Relaxed surfaces of AuAgPt4 (C2/m)

Miller indices refer to the conventional cell with roughly a = 8.9 Å, b = 4.0 Å, c = 32.8 Å, beta = 93.1°. A slab's termination, or an adsorbate's site, needn't be the most stable one. Unless it was free, the lattice is the bulk crystal's, which may come from another functional.

A (001) slab (6 Ag, 6 Au and 24 Pt atoms), relaxed in r2SCAN:
36
Lattice="3.9643 0 0 -1.9822 4.434 0 0 0 46.0382" pbc="T T F"
Au 0 2.978 7.424
Au 1.982 1.227 8.086
Au 1.982 3.967 9.144
Ag 0 2.168 10.163
Ag 1.982 0.443 11.086
Ag 1.982 3.127 11.984
Pt 0 1.362 12.989
Pt 0 4.049 13.829
Pt 1.982 2.289 14.699
Pt 0 0.503 15.604
Pt 0 3.133 16.469
Pt 1.982 1.337 17.348
Pt 1.982 3.978 18.213
Pt 0 2.189 19.085
Pt 1.982 0.404 19.962
Pt 1.982 3.062 20.832
Pt 0 1.293 21.706
Pt 0 3.958 22.58
Pt 1.982 2.188 23.458
Pt 0 0.418 24.332
Pt 0 3.084 25.206
Pt 1.982 1.308 26.076
Pt 1.982 3.956 26.953
Pt 0 2.167 27.826
Pt 1.982 0.374 28.69
Pt 1.982 3.012 29.569
Pt 0 1.209 30.434
Pt 0 3.857 31.339
Pt 1.982 2.096 32.209
Pt 0 0.35 33.049
Ag 0 3.018 34.054
Ag 1.982 1.269 34.952
Ag 1.982 3.978 35.875
Au 0 2.179 36.895
Au 1.982 0.485 37.952
Au 1.982 3.167 38.614
